Relaxed structures: amorphous Zn50Al28Sn15Ga7 oxide

A learned potential made each cell by melting and quenching, and DFT then relaxed it at 0 K.

A cell of the glass, with its volume free (Al13Ga3O58Sn6Zn22), relaxed in r2SCAN+rVV10:
102
Lattice="10.526 0 0 0 10.526 0 0 0 10.526" pbc="T T T"
O 3.593 0.508 0.115
O 10.235 1.391 0.078
Ga 1.951 8.758 0.119
O 7.294 3.95 0.225
Zn 3.889 4.644 0.166
Al 1.265 5.725 0.184
O 10.476 4.56 0.36
O 0.654 7.363 0.628
O 6.925 1.321 0.701
Zn 5.481 0.023 0.872
O 4.845 3.052 0.891
O 8.415 6.279 0.906
Al 3.322 2.068 1.009
Zn 8.513 0.217 1.179
O 5.835 7.264 1.215
O 2.562 5.423 1.291
O 1.274 9.956 1.512
Al 0.552 1.055 1.573
O 3.112 8.239 1.586
Al 9.306 4.786 1.657
Al 7.445 7.398 1.884
O 1.804 2.162 2.018
Sn 6.557 3.109 2.038
O 8.042 9.045 2.121
Al 4.65 7.9 2.341
Zn 0.967 8.054 2.476
O 5.176 9.604 2.532
Zn 3.03 10.11 2.474
O 8.46 3.554 2.617
O 9.818 0.838 2.733
O 4.059 1.296 2.678
O 5.821 4.668 3.03
Zn 1.807 5.161 3.034
O 10.26 5.266 3.112
O 6.723 1.649 3.456
O 7.503 7.033 3.611
Al 5.443 0.451 3.747
Zn 2.756 2.221 3.83
Zn 8.657 1.917 3.906
O 1.79 6.953 3.862
O 4.669 7.116 3.948
O 10.304 8.725 3.857
Sn 8.291 8.926 4.157
O 2.676 4.04 4.302
Zn 0.32 0.03 4.372
O 2.756 9.641 4.384
Sn 6.212 5.73 4.614
Al 9.656 4.684 4.69
O 6.436 9.642 4.695
O 8.887 0.172 5.048
Sn 3.093 7.755 5.126
O 4.566 1.08 5.225
O 9.904 2.958 5.165
Zn 0.23 7.292 5.176
O 1.647 1.12 5.384
O 8.039 5.077 5.499
Al 3.306 4.532 5.831
Al 3.24 0.078 5.907
O 5.128 4.352 5.912
O 0.14 5.52 5.864
O 8.912 8.039 5.976
O 6.268 7.096 6.249
Al 5.906 8.86 6.174
Zn 5.557 2.194 6.438
O 3.283 6.194 6.403
O 4.186 8.998 6.381
O 1.518 8.216 6.499
Al 8.172 0.363 6.652
O 7.454 1.95 6.726
Sn 0.728 2.478 6.656
O 2.462 3.474 6.951
Zn 8.34 3.575 7.061
Sn 8.036 6.708 7.222
O 6.964 9.739 7.251
Zn 10.486 8.785 7.492
O 9.573 0.054 7.638
O 3.444 0.592 7.619
Zn 5.395 4.75 7.827
Zn 0.375 5.429 7.772
O 10.1 3.644 7.916
Zn 2.51 7.201 7.948
O 7.432 4.974 8.121
O 5.164 2.814 8.287
O 9.746 7.027 8.308
O 1.025 1.546 8.394
Zn 3.159 2.363 8.475
O 1.758 5.806 9.039
Ga 3.908 10.102 9.024
O 7.204 7.352 9.095
Zn 7.391 9.406 9.099
Al 10.413 0.297 9.195
O 0.958 9.413 9.213
O 3.338 8.313 9.327
O 5.138 5.626 9.55
O 5.586 9.581 9.695
Zn 6.235 2.526 9.809
Zn 0.563 3.039 9.779
Zn 5.146 7.599 9.87
Ga 7.099 5.596 9.966
O 8.989 9.67 10.068
O 2.601 3.087 10.162
Zn 9.529 7.778 10.153

A cell of the glass, with its volume free (Al11Ga3O56Sn7Zn21), relaxed in r2SCAN+rVV10:
98
Lattice="10.6881 0 0 0 10.6881 0 0 0 10.6881" pbc="T T T"
O 9.686 1.539 0.143
Zn 1.975 7.504 0.204
O 9.687 5.247 0.259
O 0.167 8.345 0.33
O 6.131 4.681 0.7
Zn 9.05 10.541 0.772
O 2.047 0.468 0.991
Al 4.417 5.214 0.952
Zn 9.653 7.175 1.208
Zn 0.43 1.669 1.44
O 7.643 6.733 1.44
Al 6.555 8.17 1.423
O 3.789 3.67 1.608
O 7.776 9.443 1.662
Zn 5.172 2.517 2.118
Zn 10.208 4.559 2.129
O 2.895 8.31 2.068
O 6.501 1.275 2.196
O 10.479 10.658 2.28
O 8.375 4.058 2.406
O 4.984 6.174 2.362
Sn 1.638 9.834 2.44
O 0.75 3.164 2.488
Sn 6.832 5.267 2.717
O 2.052 5.62 2.849
O 10.199 6.397 2.835
Ga 2.411 3.845 2.897
O 5.718 8.669 2.928
Zn 7.897 2.444 3.186
Sn 7.027 10.321 3.349
Sn 4.134 7.534 3.576
O 6.083 3.698 3.796
Al 1.024 6.761 3.807
O 0.654 8.619 3.767
O 8.506 0.88 4.021
O 2.378 0.101 4.106
Zn 9.987 10.144 4.119
O 7.329 6.391 4.288
Zn 9.093 7.156 4.268
O 3.001 2.892 4.393
O 8.403 8.996 4.515
O 5.728 0.262 4.713
O 2.512 7.229 4.721
Zn 4.361 1.616 5.211
Zn 2.127 9.236 5.231
Zn 1.599 1.496 5.32
O 4.764 6.347 5.27
O 10.67 6.475 5.288
Al 6.47 3.723 5.548
O 4.164 8.74 5.538
O 0.029 0.319 5.823
O 8.038 2.992 5.795
Al 6.416 6.561 5.8
Zn 8.926 1.315 5.998
Zn 3.203 4.015 6.059
O 5.03 3.158 6.373
Al 3.455 7.185 6.357
Sn 5.638 9.788 6.363
Zn 8.523 8.919 6.48
O 6.816 5.11 6.604
O 6.732 8.06 6.672
O 4.276 0.522 6.863
O 2.08 2.553 6.859
O 2.527 5.644 6.904
O 7.522 10.613 6.905
O 1.892 8.313 6.963
Sn 0.577 6.647 7.169
Zn 8.546 4.216 7.275
Zn 0.631 9.889 7.353
O 10.015 8.358 7.548
O 10.104 5.14 7.777
O 9.25 1.789 8.051
O 4.174 7.101 8.1
Zn 5.686 3.535 8.32
Al 4.761 0.622 8.534
Ga 7.781 0.811 8.581
Ga 2.537 2.691 8.607
O 5.302 9.588 8.555
O 3.787 4.072 8.835
Al 3.134 5.757 8.755
O 6.148 1.598 8.892
O 0.803 0.195 9.01
O 7.443 4.068 8.958
O 1.42 6.311 9.122
Zn 6.994 8.609 9.157
Al 10.477 1.656 9.286
O 3.354 1.17 9.387
O 8.177 7.128 9.411
O 0.961 2.972 9.536
Zn 0.192 4.765 9.514
Al 4.375 8.242 9.45
Zn 9.725 8.436 9.464
O 8.336 10.003 9.572
O 2.899 9.035 9.914
Al 2.233 10.631 10.031
Sn 7.763 5.407 10.333
O 3.558 6.231 10.507
O 5.682 8.089 10.62

A cell of the glass, with its volume free (Al13Ga3O58Sn6Zn22), relaxed in r2SCAN+rVV10:
102
Lattice="10.7375 0 0 0 10.7375 0 0 0 10.7375" pbc="T T T"
Al 2.101 10.287 0.204
O 3.847 6.88 0.408
O 0.971 6.332 0.62
O 8.833 0.727 0.673
Sn 2.286 2.97 0.677
Zn 10.41 7.905 0.716
O 0.211 3.23 0.78
O 4.076 3.808 0.844
Zn 6.102 6.44 0.809
O 6.216 8.334 0.911
O 9.261 5.41 0.956
O 1.63 8.809 0.984
O 2.147 1.015 1.251
Al 5.628 3.207 1.317
Al 2.373 7.255 1.301
Al 0.246 4.954 1.613
O 6.49 4.773 1.675
Zn 9.789 2.001 1.819
Zn 8.725 10.035 2.1
O 1.845 4.313 2.247
O 9.532 8.281 2.323
O 5.606 2.105 2.64
Ga 8.39 5.056 2.557
Zn 5.671 8.997 2.628
Zn 3.08 0.416 2.831
O 10.202 0.492 2.928
O 8.583 3.193 2.914
O 2.567 6.741 2.963
O 3.74 9.437 3.002
O 10.273 5.343 3.248
O 7.077 10.138 3.217
Zn 5.666 5.663 3.512
O 4.253 4.46 3.789
Al 2.578 5.048 3.753
Zn 10.565 8.156 3.862
O 7.541 5.837 3.983
O 5.333 7.547 4.018
O 3.037 1.81 4.063
Sn 4.831 2.64 4.366
Sn 3.327 8.054 4.416
Al 8.123 2.865 4.543
Al 9.839 0.205 4.556
Al 6.832 10.725 4.808
O 1.557 4.063 4.95
Ga 10.593 4.716 4.952
O 1.37 8.251 5.041
O 9.457 9.326 4.974
O 8.263 1.121 5.064
O 5.291 0.819 5.237
O 6.57 3.319 5.159
Zn 1.644 2.17 5.327
O 2.989 6.202 5.313
Zn 7.036 7.087 5.326
O 0.093 1.082 5.691
O 9.33 3.495 5.723
O 10.529 6.16 6.076
O 3.811 9.271 6.09
O 6.877 9.638 6.2
Al 4.056 0.254 6.415
O 5.532 6.588 6.608
Al 1.014 7.362 6.579
O 4.408 3.665 6.659
Zn 8.967 8.828 6.721
O 2.667 1.279 6.797
Sn 9.47 1.735 7.016
Sn 3.819 5.613 7.01
Zn 5.367 8.558 6.964
Zn 6.517 3.566 7.089
O 7.913 7.276 7.101
Zn 9.123 5.735 7.322
O 0.086 8.404 7.642
Zn 6.885 0.02 7.755
O 2.144 6.554 7.785
O 4.942 0.669 7.913
O 7.623 1.949 7.882
O 9.242 10.605 7.92
Zn 3.71 2.619 8.029
O 7.478 4.88 7.999
O 0.177 2.369 8.183
Al 6.495 6.423 8.29
Zn 1.614 1.077 8.41
O 4.866 5.46 8.731
O 5.87 8.143 8.765
Al 10.36 9.55 8.879
O 10.01 5.372 9.065
Zn 1.117 5.952 9.341
Zn 10.546 3.499 9.622
O 1.005 10.424 9.551
O 3.152 1.837 9.65
O 6.701 10.599 9.698
Ga 4.821 0.729 9.814
O 2.054 4.247 9.762
O 7.285 6.388 9.98
Sn 7.74 1.582 10.051
Al 8.513 5.133 10.052
Zn 7.464 8.679 10.129
O 9.378 8.718 10.053
O 8.544 3.361 10.17
Zn 3.782 5.158 10.23
Zn 4.688 8.409 10.273
O 3.812 10.08 10.483
O 5.89 2.183 10.578

A cell of the glass, with its volume free (Al11Ga3O56Sn7Zn21), relaxed in r2SCAN+rVV10:
98
Lattice="10.4837 0 0 0 10.4837 0 0 0 10.4837" pbc="T T T"
O 9.593 8.565 0.215
O 9.6 5.757 0.488
Zn 3.342 8.46 0.579
O 4.227 4.194 0.673
O 5.571 1.777 0.77
O 6.91 4.796 0.86
Zn 0.808 6.521 1.156
Zn 1.199 0.534 1.337
O 2.586 2.134 1.307
O 4.31 6.908 1.396
Zn 8.473 1.454 1.629
Sn 4.309 0.44 1.699
Al 8.289 5.603 1.659
Al 9.089 8.558 1.905
O 2.706 9.675 1.95
Sn 5.509 3.376 2.041
O 1.834 5.048 1.966
O 7.835 7.278 1.997
O 10.329 2.225 2.084
Zn 5.944 7.629 2.207
Ga 1.389 3.296 2.25
O 8.364 10.084 2.35
O 7.29 2.709 2.667
O 0.009 7.622 2.676
O 5.441 9.526 2.68
Zn 3.394 5.908 2.908
O 8.922 4.865 3.138
O 0.522 10.401 3.062
O 4.552 1.799 3.183
Zn 1.558 8.821 3.327
O 4.779 4.65 3.362
Al 0.108 1.419 3.809
Zn 7.198 10.258 3.777
Al 8.199 3.468 3.977
O 1.38 2.784 4.055
Zn 9.918 6.28 4.055
O 2.977 7.449 4.116
O 5.861 7.213 4.159
Zn 4.544 8.772 4.369
O 9.008 1.96 4.466
Al 4.478 1.245 4.862
Zn 5.711 5.351 4.868
O 3.304 10.377 4.942
O 1.079 5.624 5.007
O 5.976 0.329 5.131
O 7.235 4.168 5.27
Zn 7.315 7.566 5.33
Ga 1.021 3.844 5.498
Al 1.956 7.051 5.498
O 8.193 9.404 5.46
O 0.456 0.901 5.587
O 1.151 8.639 5.615
O 9.02 6.763 5.711
Al 1.81 10.292 5.876
O 4.556 2.55 5.985
Al 9.468 1.804 6.24
O 9.837 3.588 6.257
Zn 6.404 2.884 6.424
Zn 9.706 8.538 6.393
O 4.919 5.432 6.642
O 5.819 8.349 6.559
O 7.768 1.566 6.907
Sn 6.846 10.137 6.875
Zn 8.978 5.231 7.016
O 1.966 3.503 7.096
O 2.535 6.63 7.126
Zn 4.057 3.747 7.402
O 2.36 0.254 7.507
Sn 4.668 7.13 7.596
O 5.393 0.434 8.031
O 10.027 1.347 7.951
Ga 1.739 5.147 8.058
O 0.016 8.572 8.195
O 0.063 5.694 8.348
O 7.785 6.372 8.282
O 3.587 8.637 8.32
O 8.051 9.437 8.273
O 5.855 3.458 8.422
Sn 1.415 1.734 8.51
Zn 1.759 8.015 8.602
Al 3.812 10.401 8.618
Zn 8.226 2.074 8.768
O 8.449 3.903 8.94
O 3.4 1.936 9.131
O 3.132 4.725 9.156
Sn 6.784 5.012 9.319
Zn 9.303 7.149 9.262
Zn 5.564 1.792 9.384
O 5.193 6.362 9.394
Sn 9.594 10.069 9.358
Zn 10.084 4.306 9.814
O 0.952 0.278 9.934
O 1.157 3.235 9.851
O 8.44 0.983 10.265
Al 2.959 3.206 10.347
O 2.25 6.984 10.291
O 4.147 10.08 10.345
Al 3.821 5.849 10.481

A cell of the glass, with its volume free (Al13Ga3O58Sn6Zn22), relaxed in r2SCAN+rVV10:
102
Lattice="10.6476 0 0 0 10.6476 0 0 0 10.6476" pbc="T T T"
O 2.022 4.771 0.09
O 9.915 5.361 0.359
Zn 7.019 9.869 0.409
Zn 3.881 4.944 0.487
O 0.637 2.323 0.68
O 6.37 1.096 0.834
Zn 2.117 1.109 0.995
Al 10.443 9.686 0.953
O 10.562 7.927 1.259
Sn 0.648 4.259 1.455
O 3.855 1.695 1.696
O 4.227 9.454 1.723
O 6.088 6.862 1.847
O 1.323 10.211 1.823
Zn 8.525 2.483 1.927
O 9.414 10.52 2.112
O 6.794 9.38 2.34
Zn 5.205 0.383 2.387
O 4.032 4.85 2.388
Al 5.068 8.128 2.581
O 1.151 5.909 2.723
O 3.435 7.406 2.846
O 9.915 3.628 2.94
O 7.173 3.719 2.882
Zn 5.846 5.189 2.905
Al 0.089 7.287 2.882
Zn 2.519 9.111 2.881
O 1.814 3.421 3.007
Zn 3.705 2.995 3.073
Al 8.034 10.307 3.17
Al 2.833 5.853 3.262
O 9.19 6.597 3.308
O 7.992 1.361 3.544
Zn 7.493 7.652 3.517
Zn 0.21 10.625 3.471
Sn 8.594 4.811 3.943
O 0.622 8.599 3.918
O 5.401 0.64 4.298
O 5.532 8.205 4.342
O 6.91 5.919 4.405
Al 0.934 3.023 4.488
O 8.383 9.243 4.501
Sn 6.665 2.342 4.625
O 5.003 3.471 4.564
O 0.622 1.286 4.709
O 2.896 9.792 4.768
O 2.921 5.59 4.999
O 8.19 3.644 5.526
Sn 4.786 9.637 5.507
Zn 2.414 0.924 5.552
O 2.452 2.862 5.552
O 0.066 4.245 5.557
Zn 1.27 8.849 5.697
Sn 3.868 4.187 6.113
Zn 6.186 6.692 6.076
Zn 1.347 5.555 6.232
Al 8.063 8.983 6.178
O 6.747 1.721 6.52
O 6.523 9.759 6.627
O 7.959 7.324 6.658
O 3.974 0.413 6.848
Al 9.486 3.722 6.779
O 0.752 7.235 6.833
O 5.243 5.383 7.148
O 4.642 8.019 7.062
O 9.186 9.798 7.227
Zn 8.312 0.948 7.298
Al 5.274 1.457 7.429
O 1.47 9.66 7.468
O 9.704 2.231 7.614
O 4.593 3.038 7.593
Zn 9.454 6.71 7.633
O 2.705 5.136 7.7
O 9.466 4.848 8.133
Ga 3.895 6.657 8.18
Al 1.282 8.129 8.318
Zn 5.748 9.268 8.293
Zn 2.389 0.418 8.375
O 1.505 2.124 8.674
Al 5.391 4.27 8.746
O 5.72 0.875 8.989
Ga 9.412 9.61 9.047
Zn 2.366 3.735 9.15
O 10.363 7.794 9.12
O 7.034 3.89 9.179
O 2.764 7.814 9.226
O 8.542 0.674 9.314
Sn 10.345 1.817 9.57
O 4.865 5.843 9.635
Al 8.6 4.665 9.767
Zn 7.224 2.034 9.873
O 8.029 6.388 9.927
O 0.215 10.439 9.999
O 3.26 0.314 10.111
O 4.418 3.33 10.057
O 5.702 8.737 10.056
Zn 6.315 6.921 10.545
Zn 3.741 9.076 10.486
Ga 4.678 1.528 10.551
O 8.888 2.985 10.63
Al 9.514 7.143 10.646
O 8.702 8.921 10.642

A cell of the glass, with its volume free (Al11Ga3O56Sn7Zn21), relaxed in r2SCAN+rVV10:
98
Lattice="10.5241 0 0 0 10.5241 0 0 0 10.5241" pbc="T T T"
Zn 5.631 3.273 0.1
O 2.572 3.86 0.249
O 1.408 6.601 0.154
O 3.615 8.861 0.321
Zn 8.302 4.177 0.59
O 7.393 2.479 0.705
O 4.946 1.122 0.788
Sn 10.214 7.294 0.915
O 2.031 0.924 1.036
O 0.444 9.245 1.02
Zn 6.088 5.646 1.499
Zn 6.755 8.404 1.61
Zn 2.37 9.506 1.634
O 9.929 1.191 1.665
Al 6.525 1.251 1.664
O 5.001 4.089 1.712
O 7.423 10.285 1.705
Al 3.294 4.211 1.832
O 8.724 8.096 2.033
O 7.826 5.103 2.227
O 5.462 7.216 2.369
Zn 3.951 1.194 2.507
Zn 1.064 1.901 2.468
Sn 9.271 10.017 2.49
O 2.839 2.826 2.828
O 2.925 5.647 2.786
O 10.512 6.493 2.858
O 3.352 10.014 3.183
O 5.908 1.454 3.303
Al 4.299 6.531 3.484
O 0.373 9.536 3.737
O 10.138 3.754 3.929
Zn 1.307 5.354 3.866
Sn 8.532 4.861 3.985
O 1.207 1.476 4.306
O 8.336 9.314 4.293
Sn 9.984 7.811 4.384
O 5.04 5.506 4.716
Al 3.631 9.277 4.726
Zn 2.874 2.568 4.8
O 3.72 7.539 4.822
Al 5.673 0.98 4.957
O 8.445 6.607 4.975
O 9.246 1.447 5.329
Al 0.228 2.652 5.333
O 7.422 3.839 5.295
O 5.195 9.859 5.258
Al 0.927 0.028 5.356
Zn 5.472 3.825 5.42
O 1.634 3.965 5.381
O 0.813 6.704 5.406
O 4.533 2.175 5.588
O 2.416 9.784 5.871
Sn 8.483 10.232 6.051
O 6.931 1.047 6.229
Al 4.356 6.347 6.173
O 10.291 9.294 6.2
Ga 8.272 2.68 6.464
Zn 7.338 7.121 6.469
O 0.899 1.385 6.644
Ga 1.11 5.153 6.756
O 10 3.448 6.864
O 2.869 5.886 7.047
O 5.482 7.365 7.113
Zn 0.985 7.893 7.111
Zn 5.517 9.286 7.112
O 5.134 4.751 7.214
O 7.646 8.989 7.393
Zn 2.643 10.315 7.79
O 0.165 6.239 7.911
O 7.829 6.06 7.974
Zn 5.803 1.447 8.131
Al 0.669 2.382 8.085
O 7.423 2.737 8.121
Zn 6.78 4.509 8.239
O 4.523 10.476 8.208
O 1.669 3.906 8.254
Sn 3.586 4.573 8.529
O 2.045 8.589 8.475
Al 9.27 6.311 8.878
O 1.796 1.126 8.974
O 4.51 2.829 9.077
Zn 5.898 6.812 9.214
Al 7.96 9.274 9.27
O 9.38 10.426 9.292
O 6.883 0.261 9.354
Zn 8.3 1.649 9.605
O 10.203 2.422 9.611
O 4.034 6.217 9.585
O 9.131 7.843 9.721
Ga 2.753 7.597 9.841
Zn 0.941 4.651 10.122
O 6.546 8.378 10.108
Zn 5.097 9.929 10.098
Zn 3.156 1.896 10.243
O 6.602 5.057 10.163
Sn 0.383 0.54 10.384
O 9.644 5.335 10.38
